Relaxed structures from a DFT study of the reaction GeH2(g) + H* → GeH3* (insertion in a surface bond) at a surface Ge atom next to Ge on H-covered Si(001)-2×1

They can include metastable forms and reference structures, such as a clean host or a free molecule. Learned potentials proposed many of the starting structures, and made any amorphous part.

A slab (Ge3H50Si110), relaxed in r2SCAN+rVV10 with the first 64 atoms held:
163
Lattice="15.3748 0 0 0 15.3748 0 0 0 25" pbc="T T F"
H 1.922 0.789 6
H 5.766 0.789 6
H 9.609 0.789 6
H 13.453 0.789 6
H 1.922 3.055 6
H 5.766 3.055 6
H 9.609 3.055 6
H 13.453 3.055 6
H 1.922 4.633 6
H 5.766 4.633 6
H 9.609 4.633 6
H 13.453 4.633 6
H 1.922 6.899 6
H 5.766 6.899 6
H 9.609 6.899 6
H 13.453 6.899 6
H 1.922 8.476 6
H 5.766 8.476 6
H 9.609 8.476 6
H 13.453 8.476 6
H 1.922 10.742 6
H 5.766 10.742 6
H 9.609 10.742 6
H 13.453 10.742 6
H 1.922 12.32 6
H 5.766 12.32 6
H 9.609 12.32 6
H 13.453 12.32 6
H 1.922 14.586 6
H 5.766 14.586 6
H 9.609 14.586 6
H 13.453 14.586 6
Si 1.922 1.922 6.968
Si 5.766 1.922 6.968
Si 9.609 1.922 6.968
Si 13.453 1.922 6.968
Si 1.922 5.766 6.968
Si 5.766 5.766 6.968
Si 9.609 5.766 6.968
Si 13.453 5.766 6.968
Si 1.922 9.609 6.968
Si 5.766 9.609 6.968
Si 9.609 9.609 6.968
Si 13.453 9.609 6.968
Si 1.922 13.453 6.968
Si 5.766 13.453 6.968
Si 9.609 13.453 6.968
Si 13.453 13.453 6.968
Si 0 1.922 8.327
Si 3.844 1.922 8.327
Si 7.687 1.922 8.327
Si 11.531 1.922 8.327
Si 0 5.766 8.327
Si 3.844 5.766 8.327
Si 7.687 5.766 8.327
Si 11.531 5.766 8.327
Si 0 9.609 8.327
Si 3.844 9.609 8.327
Si 7.687 9.609 8.327
Si 11.531 9.609 8.327
Si 0 13.453 8.327
Si 3.844 13.453 8.327
Si 7.687 13.453 8.327
Si 11.531 13.453 8.327
Si 3.876 0 9.684
Si 7.653 0 9.684
Si 11.564 0 9.684
Si 15.343 0 9.684
Si 3.875 3.843 9.683
Si 7.653 3.844 9.685
Si 11.566 3.841 9.68
Si 15.345 3.843 9.683
Si 3.875 7.687 9.685
Si 7.655 7.687 9.687
Si 11.564 7.687 9.684
Si 15.343 7.687 9.686
Si 3.875 11.532 9.683
Si 7.653 11.531 9.686
Si 11.566 11.533 9.68
Si 15.345 11.532 9.683
Si 1.922 0 10.96
Si 9.608 0 10.957
Si 1.923 3.846 10.961
Si 9.613 3.838 10.952
Si 1.922 7.687 10.964
Si 9.611 7.687 10.961
Si 1.923 11.529 10.961
Si 9.613 11.537 10.952
Si 5.764 0 11.127
Si 13.454 0 11.125
Si 5.76 3.844 11.127
Si 13.454 3.839 11.12
Si 5.764 7.687 11.128
Si 13.451 7.687 11.127
Si 5.761 11.531 11.127
Si 13.454 11.536 11.12
Si 1.922 1.923 12.275
Si 9.608 1.921 12.274
Si 1.925 5.766 12.282
Si 9.617 5.757 12.268
Si 1.925 9.609 12.282
Si 9.617 9.617 12.269
Si 1.922 13.452 12.275
Si 9.608 13.454 12.274
Si 5.762 1.922 12.529
Si 13.455 1.921 12.526
Si 5.749 5.765 12.53
Si 13.455 5.757 12.521
Si 5.749 9.609 12.53
Si 13.456 9.617 12.521
Si 5.762 13.452 12.529
Si 13.455 13.454 12.526
Si 7.79 5.718 13.738
Si 7.79 9.657 13.739
Si 0.109 1.922 13.768
Si 3.732 1.924 13.772
Si 7.795 1.917 13.767
Si 11.422 1.915 13.765
Si 11.43 5.734 13.762
Si 0.104 5.761 13.763
Si 3.729 5.772 13.791
Si 0.104 9.614 13.763
Si 3.729 9.603 13.791
Si 11.43 9.641 13.762
Si 0.109 13.453 13.768
Si 3.732 13.451 13.772
Si 7.795 13.457 13.767
Si 11.422 13.46 13.764
Ge 8.382 7.687 14.928
Si 0.716 0 14.988
Si 3.125 0 14.99
Si 8.405 0 14.988
Si 10.813 0 14.987
Si 0.714 3.844 14.989
Si 3.123 3.843 14.998
Si 8.406 3.83 14.995
Si 10.814 3.827 14.992
Si 0.689 7.687 14.98
Si 3.092 7.687 15.003
Ge 10.877 7.688 15.028
Si 0.714 11.531 14.989
Si 3.123 11.532 14.998
Si 8.406 11.545 14.995
Si 10.814 11.548 14.992
H 5.891 6.54 15.943
H 5.894 8.836 15.943
H 0.179 -0.001 16.381
H 3.659 0 16.384
H 7.868 0 16.381
H 11.351 0 16.38
H 0.173 3.843 16.381
H 3.655 3.838 16.393
H 7.858 3.848 16.383
H 11.354 3.832 16.384
H 0.141 7.687 16.37
H 3.555 7.688 16.428
H 0.173 11.531 16.381
H 3.655 11.538 16.393
H 7.859 11.526 16.383
H 11.354 11.543 16.384
H 7.929 7.682 16.542
H 11.393 7.688 16.473
Ge 6.209 7.687 16.99

A slab (Ge3H50Si110), relaxed in r2SCAN+rVV10 with the first 64 atoms held:
163
Lattice="15.3748 0 0 0 15.3748 0 0 0 25" pbc="T T F"
H 1.922 0.789 6
H 5.766 0.789 6
H 9.609 0.789 6
H 13.453 0.789 6
H 1.922 3.055 6
H 5.766 3.055 6
H 9.609 3.055 6
H 13.453 3.055 6
H 1.922 4.633 6
H 5.766 4.633 6
H 9.609 4.633 6
H 13.453 4.633 6
H 1.922 6.899 6
H 5.766 6.899 6
H 9.609 6.899 6
H 13.453 6.899 6
H 1.922 8.476 6
H 5.766 8.476 6
H 9.609 8.476 6
H 13.453 8.476 6
H 1.922 10.742 6
H 5.766 10.742 6
H 9.609 10.742 6
H 13.453 10.742 6
H 1.922 12.32 6
H 5.766 12.32 6
H 9.609 12.32 6
H 13.453 12.32 6
H 1.922 14.586 6
H 5.766 14.586 6
H 9.609 14.586 6
H 13.453 14.586 6
Si 1.922 1.922 6.968
Si 5.766 1.922 6.968
Si 9.609 1.922 6.968
Si 13.453 1.922 6.968
Si 1.922 5.766 6.968
Si 5.766 5.766 6.968
Si 9.609 5.766 6.968
Si 13.453 5.766 6.968
Si 1.922 9.609 6.968
Si 5.766 9.609 6.968
Si 9.609 9.609 6.968
Si 13.453 9.609 6.968
Si 1.922 13.453 6.968
Si 5.766 13.453 6.968
Si 9.609 13.453 6.968
Si 13.453 13.453 6.968
Si 0 1.922 8.327
Si 3.844 1.922 8.327
Si 7.687 1.922 8.327
Si 11.531 1.922 8.327
Si 0 5.766 8.327
Si 3.844 5.766 8.327
Si 7.687 5.766 8.327
Si 11.531 5.766 8.327
Si 0 9.609 8.327
Si 3.844 9.609 8.327
Si 7.687 9.609 8.327
Si 11.531 9.609 8.327
Si 0 13.453 8.327
Si 3.844 13.453 8.327
Si 7.687 13.453 8.327
Si 11.531 13.453 8.327
Si 3.875 0 9.683
Si 7.654 0 9.683
Si 11.566 0 9.682
Si 15.342 0 9.684
Si 3.874 3.842 9.681
Si 7.654 3.844 9.684
Si 11.565 3.843 9.683
Si 15.343 3.843 9.682
Si 3.876 7.688 9.685
Si 7.656 7.688 9.687
Si 11.562 7.688 9.687
Si 15.34 7.688 9.686
Si 3.875 11.531 9.683
Si 7.655 11.531 9.685
Si 11.565 11.531 9.683
Si 15.343 11.531 9.684
Si 1.922 -0.001 10.958
Si 9.611 0.002 10.952
Si 1.921 3.843 10.959
Si 9.61 3.844 10.958
Si 1.921 7.688 10.96
Si 9.609 7.692 10.966
Si 1.922 11.529 10.96
Si 9.612 11.533 10.958
Si 5.763 0 11.123
Si 13.454 -0.001 11.126
Si 5.761 3.839 11.12
Si 13.455 3.839 11.122
Si 5.766 7.688 11.127
Si 13.45 7.688 11.131
Si 5.763 11.533 11.124
Si 13.454 11.533 11.125
Si 1.921 1.921 12.274
Si 9.609 1.921 12.272
Si 1.922 5.765 12.274
Si 9.615 5.766 12.278
Si 1.923 9.608 12.279
Si 9.607 9.615 12.285
Si 1.922 13.452 12.275
Si 9.612 13.457 12.268
Si 5.763 1.92 12.526
Si 13.454 1.92 12.527
Si 5.754 5.759 12.519
Si 13.459 5.758 12.523
Si 5.754 9.612 12.528
Si 13.453 9.615 12.531
Si 5.763 13.454 12.524
Si 13.453 13.453 12.529
Si 7.785 5.727 13.747
Si 0.11 1.92 13.768
Si 3.733 1.921 13.768
Si 7.795 1.915 13.764
Si 11.421 1.913 13.764
Si 11.433 5.733 13.765
Si 0.11 5.763 13.768
Si 3.731 5.765 13.771
Si 0.11 9.61 13.77
Si 3.732 9.608 13.779
Si 11.424 9.639 13.774
Si 7.78 9.659 13.765
Si 0.11 13.452 13.769
Si 3.734 13.452 13.769
Si 7.798 13.461 13.753
Si 11.42 13.456 13.767
Si 0.718 -0.001 14.988
Si 3.126 -0.001 14.988
Si 0.718 3.842 14.988
Si 3.126 3.842 14.989
Si 8.404 3.829 14.987
Si 10.812 3.826 14.991
Si 0.716 7.685 14.988
Si 3.125 7.684 14.996
Ge 8.383 7.693 14.984
Ge 10.872 7.679 15.033
Si 0.718 11.531 14.991
Si 3.127 11.532 14.994
Si 10.804 11.549 15.001
Si 8.396 11.56 14.999
Si 8.403 15.373 14.983
Si 10.81 15.373 14.986
H 0.182 0 16.381
H 3.662 0 16.381
H 11.347 0 16.379
H 0.181 3.842 16.381
H 3.663 3.842 16.382
H 7.861 3.844 16.378
H 11.348 3.83 16.384
H 0.176 7.683 16.38
H 3.653 7.678 16.391
H 0.18 11.532 16.383
H 3.662 11.535 16.387
H 7.836 11.59 16.379
H 11.346 11.551 16.391
H 7.863 15.368 16.374
H 7.823 7.098 16.529
H 11.388 7.677 16.478
H 6.314 8.959 16.61
H 8.528 9.244 17.265
Ge 7.327 8.281 17.612

A slab (Ge3H50Si110), relaxed in r2SCAN+rVV10 with the first 64 atoms held:
163
Lattice="15.3748 0 0 0 15.3748 0 0 0 25" pbc="T T F"
H 1.922 0.789 6
H 5.766 0.789 6
H 9.609 0.789 6
H 13.453 0.789 6
H 1.922 3.055 6
H 5.766 3.055 6
H 9.609 3.055 6
H 13.453 3.055 6
H 1.922 4.633 6
H 5.766 4.633 6
H 9.609 4.633 6
H 13.453 4.633 6
H 1.922 6.899 6
H 5.766 6.899 6
H 9.609 6.899 6
H 13.453 6.899 6
H 1.922 8.476 6
H 5.766 8.476 6
H 9.609 8.476 6
H 13.453 8.476 6
H 1.922 10.742 6
H 5.766 10.742 6
H 9.609 10.742 6
H 13.453 10.742 6
H 1.922 12.32 6
H 5.766 12.32 6
H 9.609 12.32 6
H 13.453 12.32 6
H 1.922 14.586 6
H 5.766 14.586 6
H 9.609 14.586 6
H 13.453 14.586 6
Si 1.922 1.922 6.968
Si 5.766 1.922 6.968
Si 9.609 1.922 6.968
Si 13.453 1.922 6.968
Si 1.922 5.766 6.968
Si 5.766 5.766 6.968
Si 9.609 5.766 6.968
Si 13.453 5.766 6.968
Si 1.922 9.609 6.968
Si 5.766 9.609 6.968
Si 9.609 9.609 6.968
Si 13.453 9.609 6.968
Si 1.922 13.453 6.968
Si 5.766 13.453 6.968
Si 9.609 13.453 6.968
Si 13.453 13.453 6.968
Si 0 1.922 8.327
Si 3.844 1.922 8.327
Si 7.687 1.922 8.327
Si 11.531 1.922 8.327
Si 0 5.766 8.327
Si 3.844 5.766 8.327
Si 7.687 5.766 8.327
Si 11.531 5.766 8.327
Si 0 9.609 8.327
Si 3.844 9.609 8.327
Si 7.687 9.609 8.327
Si 11.531 9.609 8.327
Si 0 13.453 8.327
Si 3.844 13.453 8.327
Si 7.687 13.453 8.327
Si 11.531 13.453 8.327
Si 3.874 0 9.683
Si 7.652 0 9.684
Si 15.343 0 9.685
Si 3.873 3.843 9.683
Si 7.654 3.844 9.684
Si 11.565 3.843 9.682
Si 15.344 3.843 9.684
Si 3.876 7.688 9.685
Si 7.655 7.687 9.687
Si 11.565 7.689 9.683
Si 15.342 7.687 9.686
Si 3.875 11.532 9.684
Si 7.654 11.531 9.685
Si 11.563 11.531 9.685
Si 15.343 11.532 9.683
Si 11.567 15.373 9.68
Si 9.612 15.369 10.949
Si 1.922 0.002 10.961
Si 1.922 3.843 10.962
Si 9.611 3.844 10.955
Si 1.922 7.685 10.961
Si 9.613 7.693 10.959
Si 1.922 11.531 10.96
Si 9.608 11.53 10.962
Si 5.761 0.002 11.126
Si 13.453 -0.001 11.124
Si 5.761 3.841 11.121
Si 13.454 3.842 11.123
Si 5.765 7.686 11.129
Si 13.45 7.688 11.128
Si 5.763 11.533 11.125
Si 13.454 11.533 11.124
Si 1.924 1.922 12.28
Si 9.615 1.916 12.261
Si 1.924 5.764 12.28
Si 9.618 5.769 12.269
Si 1.922 9.609 12.275
Si 9.608 9.611 12.283
Si 1.922 13.454 12.275
Si 9.608 13.455 12.274
Si 5.753 1.924 12.527
Si 13.453 1.92 12.526
Si 5.752 5.758 12.525
Si 13.454 5.761 12.526
Si 5.761 9.613 12.527
Si 13.455 9.614 12.527
Si 5.762 13.456 12.528
Si 13.454 13.454 12.527
Si 7.794 1.9 13.74
Si 7.79 5.758 13.738
Si 0.105 1.92 13.766
Si 3.732 1.927 13.784
Si 11.42 1.913 13.764
Si 11.426 5.743 13.767
Si 0.106 5.766 13.767
Si 3.733 5.76 13.784
Si 0.11 9.61 13.769
Si 3.732 9.608 13.771
Si 7.789 9.632 13.768
Si 11.427 9.635 13.767
Si 0.109 13.453 13.769
Si 3.733 13.456 13.771
Si 7.794 13.461 13.766
Si 11.422 13.459 13.765
Si 8.401 3.83 14.9
Si 0.716 0 14.989
Si 3.125 0.001 14.996
Si 8.405 0.003 14.989
Si 10.812 -0.001 14.988
Si 0.699 3.843 14.988
Si 3.104 3.843 14.995
Si 10.813 3.828 14.992
Si 0.716 7.687 14.989
Si 3.126 7.686 14.994
Ge 8.363 7.683 15.033
Ge 10.852 7.688 15.033
Si 0.717 11.532 14.989
Si 3.126 11.532 14.989
Si 8.404 11.546 14.991
Si 10.812 11.546 14.991
H 5.904 2.672 15.849
H 5.904 4.956 15.801
H 0.176 -0.001 16.382
H 7.86 0.018 16.379
H 11.35 0.003 16.381
H 0.155 3.842 16.378
H 3.595 3.844 16.417
H 7.938 3.838 16.426
H 11.318 3.828 16.397
H 0.178 7.687 16.381
H 3.66 7.689 16.388
H 0.181 11.531 16.382
H 3.66 11.532 16.383
H 7.866 11.545 16.384
H 11.35 11.546 16.384
H 3.657 15.372 16.39
H 7.792 7.664 16.459
H 11.411 7.686 16.463
Ge 6.165 3.837 16.896
